Relaxed structures from a DFT study of SiCl2I2 adsorbed on Ni-terminated δ-Ni2Si(100) (axes b < a < c)

They can include metastable forms and reference structures, such as a clean host or a free molecule. Learned potentials proposed many of the starting structures, and made any amorphous part.

A slab (Cl2I2Ni48Si25), relaxed in rev-vdW-DF2 with the first 32 atoms held:
77
Lattice="10.2355 0 0 -0.551 10.2207 0 0 0 25" pbc="T T F"
Ni 0.311 1.679 6
Ni 7.85 4.234 6
Ni 5.154 6.789 6
Ni 2.457 9.344 6
Ni 4.737 0.949 6.646
Ni 2.041 3.504 6.646
Ni 9.58 6.059 6.646
Ni 6.883 8.614 6.646
Si 9.008 0.055 6.872
Si 6.311 2.61 6.872
Si 3.615 5.165 6.872
Si 0.918 7.72 6.872
Si 2.542 1.332 7.232
Si -0.155 3.887 7.232
Si 7.384 6.443 7.232
Si 4.687 8.998 7.232
Ni 8.507 2.226 7.459
Ni 5.81 4.782 7.459
Ni 3.114 7.337 7.459
Ni 0.417 9.892 7.459
Ni 6.777 0.401 8.104
Ni 4.081 2.956 8.104
Ni 1.384 5.511 8.104
Ni 8.923 8.067 8.104
Ni 0.762 2.154 8.508
Ni 8.3 4.709 8.508
Ni 5.604 7.264 8.508
Ni 2.907 9.819 8.508
Ni 9.268 0.329 9.154
Ni 6.571 2.884 9.154
Ni 3.874 5.439 9.154
Ni 1.178 7.994 9.154
Si 2.296 3.766 9.266
Si 9.842 6.329 9.326
Si 7.128 8.882 9.303
Si 4.991 1.218 9.353
Si 8.742 2.483 9.768
Si 6.052 5.029 9.772
Si 3.347 7.591 9.779
Si 0.656 10.143 9.754
Ni 2.781 1.575 9.927
Ni 0.083 4.139 9.902
Ni 7.639 6.698 9.911
Ni 4.915 9.254 9.945
Ni 7.176 0.916 10.559
Ni 4.518 3.38 10.552
Ni 1.794 5.967 10.552
Ni 9.417 8.495 10.603
Ni 5.218 6.843 11.05
Ni 0.308 1.683 11.058
Ni 7.898 4.242 11.056
Ni 2.424 9.381 11.065
Ni 2.007 3.464 11.459
Ni 6.874 8.6 11.535
Ni 4.706 0.925 11.616
Ni 9.593 6.033 11.576
Si 8.96 0.024 11.873
Si 3.6 5.138 11.947
Si 2.51 1.283 12.248
Si 6.204 2.545 12.179
Si -0.181 3.868 12.213
Ni 5.809 4.762 12.226
Si 7.394 6.428 12.22
Ni 3.12 7.33 12.22
Si 0.88 7.631 12.199
Si 4.707 9.009 12.293
Ni 8.477 2.229 12.422
Ni 0.365 9.87 12.441
Ni 3.937 2.991 12.938
Ni 1.44 5.383 12.935
Ni 6.816 0.377 12.963
Ni 8.874 8.044 12.977
Si -0.366 9.859 14.505
I 2.508 4.013 14.822
I 8.294 1.311 14.907
Cl 8.869 8.083 15.3
Cl 1.433 0.114 16.103

A slab (Cl2I2Ni48Si25), relaxed in rev-vdW-DF2 with the first 32 atoms held:
77
Lattice="10.2355 0 0 -0.551 10.2207 0 0 0 25" pbc="T T F"
Ni 0.311 1.679 6
Ni 7.85 4.234 6
Ni 5.154 6.789 6
Ni 2.457 9.344 6
Ni 4.737 0.949 6.646
Ni 2.041 3.504 6.646
Ni 9.58 6.059 6.646
Ni 6.883 8.614 6.646
Si 9.008 0.055 6.872
Si 6.311 2.61 6.872
Si 3.615 5.165 6.872
Si 0.918 7.72 6.872
Si 2.542 1.332 7.232
Si -0.155 3.887 7.232
Si 7.384 6.443 7.232
Si 4.687 8.998 7.232
Ni 8.507 2.226 7.459
Ni 5.81 4.782 7.459
Ni 3.114 7.337 7.459
Ni 0.417 9.892 7.459
Ni 6.777 0.401 8.104
Ni 4.081 2.956 8.104
Ni 1.384 5.511 8.104
Ni 8.923 8.067 8.104
Ni 0.762 2.154 8.508
Ni 8.3 4.709 8.508
Ni 5.604 7.264 8.508
Ni 2.907 9.819 8.508
Ni 9.268 0.329 9.154
Ni 6.571 2.884 9.154
Ni 3.874 5.439 9.154
Ni 1.178 7.994 9.154
Si 4.992 1.227 9.329
Si 2.3 3.777 9.346
Si 9.844 6.328 9.329
Si 7.143 8.889 9.31
Si 8.729 2.461 9.789
Si 6.035 5.019 9.789
Si 3.339 7.574 9.789
Si 0.64 10.126 9.789
Ni 2.772 1.578 9.925
Ni 0.079 4.131 9.925
Ni 7.62 6.69 9.902
Ni 4.921 9.246 9.902
Ni 4.493 3.404 10.535
Ni 1.809 5.947 10.535
Ni 7.175 0.84 10.58
Ni 9.34 8.487 10.58
Ni 0.352 1.722 11.04
Ni 7.889 4.277 11.047
Ni 2.498 9.385 11.047
Ni 5.187 6.825 11.05
Ni 6.865 8.595 11.531
Ni 4.719 0.922 11.555
Ni 2.022 3.484 11.578
Ni 9.554 6.039 11.555
Ni 8.486 2.209 12.216
Si 6.243 2.534 12.231
Ni 5.785 4.75 12.228
Si 7.362 6.434 12.212
Ni 3.083 7.31 12.229
Si 0.847 7.648 12.231
Si 4.681 8.976 12.212
Ni 0.401 9.871 12.216
Si 8.395 10.21 12.172
Si 2.532 1.318 12.256
Si -0.168 3.877 12.256
Si 3.549 5.096 12.294
Ni 4.05 2.914 12.893
Ni 1.344 5.478 12.893
Ni 6.753 0.35 12.967
Ni 8.874 8.04 12.967
Cl 5.421 7.069 15.396
I 6.629 0.509 15.47
I 9.04 7.925 15.47
Si 6.704 8.424 16.236
Cl 6.613 8.328 18.288

A slab (Cl2I2Ni48Si25), relaxed in rev-vdW-DF2 with the first 32 atoms held:
77
Lattice="10.2355 0 0 -0.551 10.2207 0 0 0 25" pbc="T T F"
Ni 0.311 1.679 6
Ni 7.85 4.234 6
Ni 5.154 6.789 6
Ni 2.457 9.344 6
Ni 4.737 0.949 6.646
Ni 2.041 3.504 6.646
Ni 9.58 6.059 6.646
Ni 6.883 8.614 6.646
Si 9.008 0.055 6.872
Si 6.311 2.61 6.872
Si 3.615 5.165 6.872
Si 0.918 7.72 6.872
Si 2.542 1.332 7.232
Si -0.155 3.887 7.232
Si 7.384 6.443 7.232
Si 4.687 8.998 7.232
Ni 8.507 2.226 7.459
Ni 5.81 4.782 7.459
Ni 3.114 7.337 7.459
Ni 0.417 9.892 7.459
Ni 6.777 0.401 8.104
Ni 4.081 2.956 8.104
Ni 1.384 5.511 8.104
Ni 8.923 8.067 8.104
Ni 0.762 2.154 8.508
Ni 8.3 4.709 8.508
Ni 5.604 7.264 8.508
Ni 2.907 9.819 8.508
Ni 9.268 0.329 9.154
Ni 6.571 2.884 9.154
Ni 3.874 5.439 9.154
Ni 1.178 7.994 9.154
Si 4.997 1.223 9.314
Si 2.295 3.782 9.33
Si 7.147 8.883 9.33
Si 9.838 6.332 9.35
Si 8.73 2.461 9.786
Si 6.033 5.017 9.786
Si 3.338 7.576 9.789
Si 0.644 10.129 9.789
Ni 2.774 1.581 9.903
Ni 0.077 4.134 9.93
Ni 7.618 6.687 9.93
Ni 4.923 9.243 9.903
Ni 1.796 5.962 10.536
Ni 9.35 8.502 10.536
Ni 7.19 0.823 10.577
Ni 4.48 3.391 10.577
Ni 0.353 1.715 11.044
Ni 7.894 4.28 11.038
Ni 5.188 6.833 11.044
Ni 2.493 9.382 11.051
Ni 4.714 0.924 11.536
Ni 2.022 3.478 11.557
Ni 9.561 6.04 11.585
Ni 6.858 8.594 11.557
Si 2.532 1.314 12.218
Ni 8.488 2.208 12.206
Si 6.244 2.539 12.168
Ni 5.793 4.762 12.206
Si 3.551 5.098 12.209
Ni 3.085 7.311 12.23
Si 4.67 8.987 12.218
Ni 0.393 9.862 12.23
Si 8.394 10.208 12.21
Si -0.165 3.871 12.261
Si 7.369 6.432 12.261
Si 0.847 7.645 12.305
Ni 1.358 5.464 12.895
Ni 8.877 8.037 12.895
Ni 6.741 0.367 12.964
Ni 4.049 2.918 12.964
I 6.84 0.189 15.471
I 3.866 3.008 15.471
Cl 7.491 3.854 15.616
Si 6.166 2.455 16.302
Cl 6.165 2.456 18.357

A slab (Cl2I2Ni48Si25), relaxed in rev-vdW-DF2 with the first 32 atoms held:
77
Lattice="10.2355 0 0 -0.551 10.2207 0 0 0 25" pbc="T T F"
Ni 0.311 1.679 6
Ni 7.85 4.234 6
Ni 5.154 6.789 6
Ni 2.457 9.344 6
Ni 4.737 0.949 6.646
Ni 2.041 3.504 6.646
Ni 9.58 6.059 6.646
Ni 6.883 8.614 6.646
Si 9.008 0.055 6.872
Si 6.311 2.61 6.872
Si 3.615 5.165 6.872
Si 0.918 7.72 6.872
Si 2.542 1.332 7.232
Si -0.155 3.887 7.232
Si 7.384 6.443 7.232
Si 4.687 8.998 7.232
Ni 8.507 2.226 7.459
Ni 5.81 4.782 7.459
Ni 3.114 7.337 7.459
Ni 0.417 9.892 7.459
Ni 6.777 0.401 8.104
Ni 4.081 2.956 8.104
Ni 1.384 5.511 8.104
Ni 8.923 8.067 8.104
Ni 0.762 2.154 8.508
Ni 8.3 4.709 8.508
Ni 5.604 7.264 8.508
Ni 2.907 9.819 8.508
Ni 9.268 0.329 9.154
Ni 6.571 2.884 9.154
Ni 3.874 5.439 9.154
Ni 1.178 7.994 9.154
Si 4.994 1.228 9.338
Si 9.849 6.329 9.326
Si 7.139 8.891 9.3
Si 2.302 3.78 9.352
Si 0.656 10.142 9.735
Si 8.734 2.462 9.784
Si 6.04 5.027 9.79
Si 3.329 7.581 9.8
Ni 2.781 1.583 9.922
Ni 0.079 4.127 9.926
Ni 7.639 6.708 9.892
Ni 4.909 9.241 9.91
Ni 4.495 3.402 10.531
Ni 1.811 5.939 10.537
Ni 7.162 0.839 10.567
Ni 9.424 8.551 10.651
Ni 0.364 1.646 11.037
Ni 7.887 4.28 11.041
Ni 5.178 6.819 11.054
Ni 2.388 9.384 11.083
Ni 9.561 6.043 11.548
Ni 6.853 8.581 11.514
Ni 4.72 0.895 11.568
Ni 2.006 3.475 11.583
Si 8.4 10.197 12.078
Si 2.539 1.313 12.228
Ni 8.494 2.202 12.178
Si 6.244 2.524 12.227
Ni 5.774 4.737 12.226
Si 7.348 6.407 12.184
Ni 3.076 7.311 12.225
Si 0.836 7.672 12.243
Si 4.675 8.969 12.236
Si -0.174 3.873 12.259
Si 3.537 5.09 12.303
Ni 0.384 9.903 12.585
Ni 4.049 2.903 12.886
Ni 1.332 5.485 12.893
Ni 6.775 0.346 12.959
Ni 8.83 7.998 12.974
I 1.002 0.503 15.053
Cl 8.644 7.655 15.244
I 6.993 0.432 15.466
Si 8.659 9.595 16.06
Cl 8.796 9.431 18.11

A slab (Cl2I2Ni48Si25), relaxed in rev-vdW-DF2 with the first 32 atoms held:
77
Lattice="10.2355 0 0 -0.551 10.2207 0 0 0 25" pbc="T T F"
Ni 0.311 1.679 6
Ni 7.85 4.234 6
Ni 5.154 6.789 6
Ni 2.457 9.344 6
Ni 4.737 0.949 6.646
Ni 2.041 3.504 6.646
Ni 9.58 6.059 6.646
Ni 6.883 8.614 6.646
Si 9.008 0.055 6.872
Si 6.311 2.61 6.872
Si 3.615 5.165 6.872
Si 0.918 7.72 6.872
Si 2.542 1.332 7.232
Si -0.155 3.887 7.232
Si 7.384 6.443 7.232
Si 4.687 8.998 7.232
Ni 8.507 2.226 7.459
Ni 5.81 4.782 7.459
Ni 3.114 7.337 7.459
Ni 0.417 9.892 7.459
Ni 6.777 0.401 8.104
Ni 4.081 2.956 8.104
Ni 1.384 5.511 8.104
Ni 8.923 8.067 8.104
Ni 0.762 2.154 8.508
Ni 8.3 4.709 8.508
Ni 5.604 7.264 8.508
Ni 2.907 9.819 8.508
Ni 9.268 0.329 9.154
Ni 6.571 2.884 9.154
Ni 3.874 5.439 9.154
Ni 1.178 7.994 9.154
Si 4.996 1.222 9.345
Si 2.307 3.773 9.335
Si 9.839 6.334 9.304
Si 7.138 8.894 9.336
Si 8.732 2.462 9.791
Si 6.035 5.021 9.788
Si 3.338 7.57 9.789
Si 0.638 10.129 9.789
Ni 2.775 1.576 9.927
Ni 0.084 4.135 9.892
Ni 7.617 6.693 9.901
Ni 4.919 9.244 9.927
Ni 7.193 0.849 10.537
Ni 4.503 3.396 10.536
Ni 1.805 5.929 10.582
Ni 9.32 8.508 10.581
Ni 0.346 1.725 11.047
Ni 7.884 4.263 11.042
Ni 5.198 6.834 11.045
Ni 2.495 9.385 11.04
Ni 9.559 6.04 11.523
Ni 4.717 0.926 11.575
Ni 2.016 3.486 11.567
Ni 6.869 8.589 11.567
Si 0.862 7.66 12.146
Ni 8.484 2.194 12.249
Si -0.172 3.886 12.196
Ni 5.78 4.758 12.225
Si 7.382 6.42 12.215
Ni 3.102 7.314 12.216
Ni 0.395 9.879 12.219
Si 2.529 1.323 12.258
Si 6.247 2.542 12.264
Si 3.539 5.091 12.256
Si 4.68 8.986 12.258
Si 8.385 10.195 12.259
Ni 6.742 0.367 12.899
Ni 4.048 2.919 12.894
Ni 1.33 5.499 12.969
Ni 8.913 8.009 12.972
I 8.223 4.049 15.325
Cl 1.394 5.501 15.26
I 8.967 8.089 15.479
Si 9.733 5.79 16.159
Cl -0.176 5.758 18.19
